Relaxed point defects in InCuSi2P4 (I-42m)

Each is one defect in a periodic cell, named by the atoms that it adds and removes. Nearby atoms may have rearranged, and its site needn't be the most stable one. Unless it was free, the lattice is the bulk crystal's, which may come from another functional.

One interstitial H atom (Cu6HIn6P24Si12, charge +1), loosely relaxed in r2SCAN:
49
Lattice="2.6515 -7.9546 -5.5564 -2.6515 7.9546 -5.5564 10.6062 0 0" pbc="T T T"
P 1.421 -1.454 -9.658
P 6.743 -1.483 -9.673
P 3.861 1.409 -9.669
P 9.147 1.417 -9.667
Si 10.605 -2.693 -8.367
Si 2.658 -0.023 -8.366
Si 7.934 -0.03 -8.373
Si -0.016 2.634 -8.375
Si 5.307 -2.673 -8.346
Si 5.277 2.626 -8.345
P 9.335 -1.295 -7.08
P 4.086 -1.235 -7.052
P 1.251 1.239 -7.079
P 6.483 1.157 -7.059
P -1.207 4.074 -7.053
P 6.508 -4.112 -7.039
P 11.795 -4.084 -6.993
P 4.074 4.06 -7.028
Cu 0.228 -0.264 -5.833
In 7.931 2.62 -5.685
Cu 5.297 -5.328 -5.571
Cu 10.57 -5.316 -5.558
In 2.675 -2.663 -5.578
In 7.918 -2.685 -5.55
Cu 5.273 -0.026 -5.563
Cu 5.322 5.234 -5.552
Cu -0.024 5.285 -5.566
In 7.936 7.933 -5.554
In 2.644 2.645 -5.548
In 2.626 7.903 -5.547
H 10.22 0.359 -4.296
P 4.081 -4.106 -4.109
P 9.362 -4.106 -4.093
P 1.229 -1.26 -4.086
P 6.484 -1.242 -4.09
P 4.07 1.195 -4.1
P 6.553 4 -4.11
P 1.2 4.081 -4.094
P 9.228 1.335 -3.903
Si 5.283 -2.683 -2.775
Si 10.579 -2.683 -2.787
Si 2.651 -0.01 -2.78
Si 5.286 2.617 -2.784
Si 7.854 -0.075 -2.687
Si 0.03 2.712 -2.689
P 3.847 -1.461 -1.476
P 9.167 -1.473 -1.453
P 1.426 1.403 -1.457
P 6.691 1.413 -1.436

One interstitial H atom (Cu6HIn6P24Si12, charge -1), loosely relaxed in r2SCAN:
49
Lattice="2.6515 -7.9546 -5.5564 -2.6515 7.9546 -5.5564 10.6062 0 0" pbc="T T T"
In -0.001 0.011 -11.086
P 6.845 -1.314 -9.653
P 1.428 -1.416 -9.617
P 3.876 1.447 -9.614
P 9.195 1.483 -9.629
Si 5.563 -2.931 -8.579
Si 10.612 -2.631 -8.299
Si 2.72 -0.032 -8.3
Si 7.977 0.082 -8.312
Si 0.046 2.663 -8.328
Si 5.292 2.688 -8.298
P 4.195 -1.291 -7.137
P 11.809 -4.061 -6.967
P 9.391 -1.177 -7
P 1.268 1.214 -7.041
P 6.522 1.265 -6.988
P -1.199 4.082 -7.032
P 4.082 4.125 -6.98
P 6.576 -4.15 -6.945
In 2.732 -2.582 -5.609
Cu 0.04 0.024 -5.551
Cu 5.276 -0.01 -5.586
Cu -0.041 5.328 -5.55
Cu 5.374 5.366 -5.561
In 7.982 -7.912 -5.529
Cu 5.284 -5.308 -5.504
Cu 10.577 -5.294 -5.533
In 7.956 -2.625 -5.544
In 2.622 2.664 -5.509
In 7.969 2.688 -5.525
P 9.378 -4.063 -4.07
P 4.089 -4.04 -4.07
P 1.266 -1.207 -4.096
P 6.511 -1.2 -4.083
P 4.086 1.211 -4.075
P 9.391 1.211 -4.081
P 1.104 4.036 -4.086
P 6.533 4.116 -4.061
H 3.728 4.153 -3.985
Si 5.31 -2.627 -2.75
Si 10.652 -2.648 -2.797
Si 2.659 0.015 -2.752
Si 7.972 -0.021 -2.783
Si 5.319 2.651 -2.762
Si -0.054 2.654 -2.75
P 9.232 -1.435 -1.497
P 6.775 1.417 -1.483
P 3.876 -1.411 -1.423
P 1.418 1.454 -1.448
